Relaxed crystal structures

CaIrPdSi2 (I-4m2), relaxed in r2SCAN:
{"group": "I-4m2", "cell": {"a": 4.105, "c": 10.05}, "sites": [["Ca", "2a", 0, 0, 0], ["Ir", "2c", 0, 0.5, 0.25], ["Pd", "2d", 0, 0.5, 0.75], ["Si", "4e", 0, 0, 0.3773]]}

CaRuIrSi2 (I-4m2), relaxed in r2SCAN:
{"group": "I-4m2", "cell": {"a": 4.146, "c": 9.757}, "sites": [["Ca", "2a", 0, 0, 0], ["Ir", "2c", 0, 0.5, 0.25], ["Ru", "2d", 0, 0.5, 0.75], ["Si", "4e", 0, 0, 0.3683]]}

CaFeIrSi2 (I-4m2), no spin, relaxed in r2SCAN:
{"group": "I-4m2", "cell": {"a": 4.036, "c": 9.817}, "sites": [["Ca", "2a", 0, 0, 0], ["Ir", "2c", 0, 0.5, 0.25], ["Fe", "2d", 0, 0.5, 0.75], ["Si", "4e", 0, 0, 0.368]]}

CaOsIrSi2 (I-4m2), relaxed in r2SCAN:
{"group": "I-4m2", "cell": {"a": 4.154, "c": 9.766}, "sites": [["Ca", "2a", 0, 0, 0], ["Ir", "2c", 0, 0.5, 0.25], ["Os", "2d", 0, 0.5, 0.75], ["Si", "4e", 0, 0, 0.3692]]}

Ca2Ru3IrSi4 (P42/mcm), relaxed in r2SCAN:
{"group": "P4_2/mcm", "cell": {"a": 5.901, "c": 9.653}, "sites": [["Ca", "4i", 0.25, 0.25, 0], ["Ir", "2b", 0, 0, 0.25], ["Ru", "2d", 0.5, 0.5, 0.25], ["Ru", "4e", 0, 0.5, 0.25], ["Si", "8o", 0.2522, 0.2522, 0.366]]}
